Relaxed crystal structures

Ru2TaGe (I4/mmm), relaxed in r2SCAN:
{"group": "I4/mmm", "cell": {"a": 4.445, "c": 5.963}, "sites": [["Ru", "4d", 0, 0.5, 0.25], ["Ta", "2a", 0, 0, 0], ["Ge", "2b", 0, 0, 0.5]]}

Ru2TaGe (I4/mmm), relaxed in r2SCAN:
{"group": "I4/mmm", "cell": {"a": 4.149, "c": 6.809}, "sites": [["Ru", "4d", 0, 0.5, 0.25], ["Ta", "2a", 0, 0, 0], ["Ge", "2b", 0, 0, 0.5]]}

Ta3Ru8Sn5 (P4/mmm), relaxed in r2SCAN:
{"group": "P4/mmm", "cell": {"a": 6.153, "c": 6.795}, "sites": [["Sn", "1a", 0, 0, 0], ["Ta", "1c", 0.5, 0.5, 0], ["Ta", "2e", 0, 0.5, 0.5], ["Sn", "1b", 0, 0, 0.5], ["Sn", "1d", 0.5, 0.5, 0.5], ["Sn", "2f", 0, 0.5, 0], ["Ru", "8r", 0.2515, 0.2515, 0.2537]]}

Ta3Ru8Sn5 (Cmmm), relaxed in r2SCAN:
{"group": "Cmmm", "cell": {"a": 12.36, "b": 13.506, "c": 6.167}, "sites": [["Ta", "2a", 0, 0, 0], ["Ta", "2b", 0.5, 0, 0], ["Ta", "4e", 0.25, 0.25, 0], ["Ta", "4j", 0, 0.2445, 0.5], ["Ru", "16r", 0.1212, 0.3653, 0.248], ["Ru", "16r", 0.1274, 0.1205, 0.2488], ["Sn", "2c", 0.5, 0, 0.5], ["Sn", "2d", 0, 0, 0.5], ["Sn", "4f", 0.25, 0.25, 0.5], ["Sn", "4g", 0.2594, 0, 0], ["Sn", "4h", 0.2587, 0, 0.5], ["Sn", "4i", 0, 0.2409, 0]]}

Ta3Ru8Sn5 (P4/mmm), relaxed in r2SCAN:
{"group": "P4/mmm", "cell": {"a": 4.373, "c": 13.53}, "sites": [["Sn", "1a", 0, 0, 0], ["Sn", "1c", 0.5, 0.5, 0], ["Sn", "2g", 0, 0, 0.2552], ["Ta", "2h", 0.5, 0.5, 0.2484], ["Ta", "1b", 0, 0, 0.5], ["Sn", "1d", 0.5, 0.5, 0.5], ["Ru", "4i", 0, 0.5, 0.1337], ["Ru", "4i", 0, 0.5, 0.3792]]}

Ta3Ru8Sn5 (R-3m), relaxed in r2SCAN:
{"group": "R-3m", "cell": {"a": 4.487, "c": 44.763}, "sites": [["Sn", "3a", 0, 0, 0], ["Ru", "6c", 0, 0, 0.0667], ["Sn", "6c", 0, 0, 0.126], ["Ru", "6c", 0, 0, 0.1871], ["Ta", "6c", 0, 0, 0.2499], ["Ru", "6c", 0, 0, 0.3091], ["Sn", "6c", 0, 0, 0.3767], ["Ru", "6c", 0, 0, 0.4392], ["Ta", "3b", 0, 0, 0.5]]}

Ta3Ru8Sn5 (C2/m), relaxed in r2SCAN:
{"group": "C2/m", "cell": {"a": 7.959, "b": 4.384, "c": 15.016, "beta": 95.56}, "sites": [["Sn", "2a", 0, 0, 0], ["Ru", "4i", 0.0846, 0, 0.1994], ["Sn", "4i", 0.1287, 0, 0.3779], ["Ru", "4i", 0.1872, 0, 0.5608], ["Ta", "4i", 0.2377, 0, 0.7486], ["Ru", "4i", 0.2804, 0, 0.9226], ["Sn", "4i", 0.398, 0, 0.13], ["Ru", "4i", 0.4441, 0, 0.3172], ["Ta", "2d", 0.5, 0, 0.5]]}

Ru2TaSb (I4/mmm), relaxed in PBEsol:
{"group": "I4/mmm", "cell": {"a": 4.157, "c": 7.293}, "sites": [["Ru", "4d", 0, 0.5, 0.25], ["Ta", "2a", 0, 0, 0], ["Sb", "2b", 0, 0, 0.5]]}

Ta5Ru14Sn9 (I4/mmm), relaxed in r2SCAN:
{"group": "I4/mmm", "cell": {"a": 4.379, "c": 47.211}, "sites": [["Ta", "2a", 0, 0, 0], ["Sn", "2b", 0, 0, 0.5], ["Sn", "4e", 0, 0, 0.0702], ["Sn", "4e", 0, 0, 0.1429], ["Sn", "4e", 0, 0, 0.2152], ["Ta", "4e", 0, 0, 0.2861], ["Sn", "4e", 0, 0, 0.357], ["Ta", "4e", 0, 0, 0.428], ["Ru", "8g", 0, 0.5, 0.0348], ["Ru", "8g", 0, 0.5, 0.1051], ["Ru", "8g", 0, 0.5, 0.1804], ["Ru", "4d", 0, 0.5, 0.25]]}

Ta3Ru8Sn5 (Cm), relaxed in r2SCAN:
{"group": "Cm", "cell": {"a": 18.579, "b": 3.183, "c": 9.012, "beta": 96.27}, "sites": [["Ta", "2a", 0, 0, 0], ["Ta", "2a", 0, 0, 0.4993], ["Ta", "2a", 0.1259, 0, 0.7764], ["Ru", "2a", 0.3889, 0, 0.4768], ["Ru", "2a", 0.3896, 0, 0.9733], ["Ru", "2a", 0.5034, 0, 0.2494], ["Ru", "2a", 0.5051, 0, 0.7487], ["Ru", "2a", 0.6175, 0, 0.0166], ["Ru", "2a", 0.6177, 0, 0.5341], ["Ru", "2a", 0.7373, 0, 0.8003], ["Ru", "2a", 0.7379, 0, 0.299], ["Sn", "2a", 0.1222, 0, 0.2758], ["Sn", "2a", 0.2482, 0, 0.052], ["Sn", "2a", 0.2477, 0, 0.5515], ["Sn", "2a", 0.8779, 0, 0.2236], ["Sn", "2a", 0.8783, 0, 0.7233]]}
